RuAg2CuO4 (P2/m)

RuAg2CuO4 was derived from FeAg2CuO4 (P2/m; itself a constructed crystal) by replacing Fe by Ru.

VASP relaxed the cell in r2SCAN, with PBE PAW potentials (O, Cu, Ru_pv, Ag), a 520 eV cutoff, Gaussian smearing of 0.1 eV. A copy was also relaxed with PBEsol (VASP) and the machine-learned potential MACE-MPA-0.

Computing times, on virtual CPUs of a shared AMD EPYC server
Method | k-points | One run
r2SCAN (VASP) | 8×14×7 | not given
PBEsol (VASP) | 8×14×7 | not given
HSE06 (VASP) | 5×8×4 | not given
MACE-MPA-0 | n/a | under 1 s on 1 CPU
PBEsol+DMFT (w2dynamics) | 12×6×6 | 46 min on 8 CPUs
One run is the wall time to compute the 8-atom cell from scratch, at fixed geometry with those k-points, plus any analysis of its bands, orbitals and charges, which differs between methods. DMFT's k-points and times are for primitive cells, which can have fewer atoms, and one run covers its bands and all the iterations of its loop.

A machine-learned potential finds that this structure, once disturbed, distorts and gains at least 9 meV per atom. r2SCAN tends to overstate a metal's moments. r2SCAN often misses the gap of magnetic compounds like this one. The density of states is a broadened average over interpolated bands, and can be 20% or more from the value at the Fermi level itself. The spins were started parallel, and another order may lie lower.

The crystal is monoclinic (P2/m). Its primitive cell in extended XYZ format, in Å:
8
Lattice="0 -1.7695 5.2129 2.9305 0 0 0 6.6474 -0.1272" pbc="T T T"
O 0 2.137 0.562
O 0 2.741 4.524
O 1.465 3.744 2.27
O 1.465 1.134 2.816
Ru 0 2.439 2.543
Cu 1.465 3.324 -0.064
Ag 0 0 0
Ag 1.465 -0.885 2.606

Property | Method and value
Formation energy (eV/atom) | r2SCAN gives −0.696
Spin moment per atom (μB) | r2SCAN gives 0.25, PBEsol gives 0.15
Volume per atom (Å³) | r2SCAN gives 12.61, MACE-MPA-0 gives 13.08
Bulk modulus (GPa) | MACE-MPA-0 gives 100
Density of states at E_F (states/eV per atom) | r2SCAN gives 0.36, PBEsol gives 0.37

It has no band gap in r2SCAN, and the states at the Fermi level are mainly Cu d, Ru d and O p. Dynamical mean-field theory (PBEsol+DMFT in w2dynamics; U = 9.4 eV and J = 0.98 eV on Cu d; U = 4.8 eV and J = 0.62 eV on Ru d; a static U of 8 eV on O p) describes the paramagnet at 600 K. Such results depend on U and J, and some true Mott insulators stay metals. The paramagnet is a bad metal, in which d electrons of Ru scatter too strongly to form quasiparticles, so it has no mass enhancement. It has unscreened d moments of up to 1.6 μB.

At 0 K, MACE-MPA-0 finds no imaginary vibration in a supercell of 32 atoms.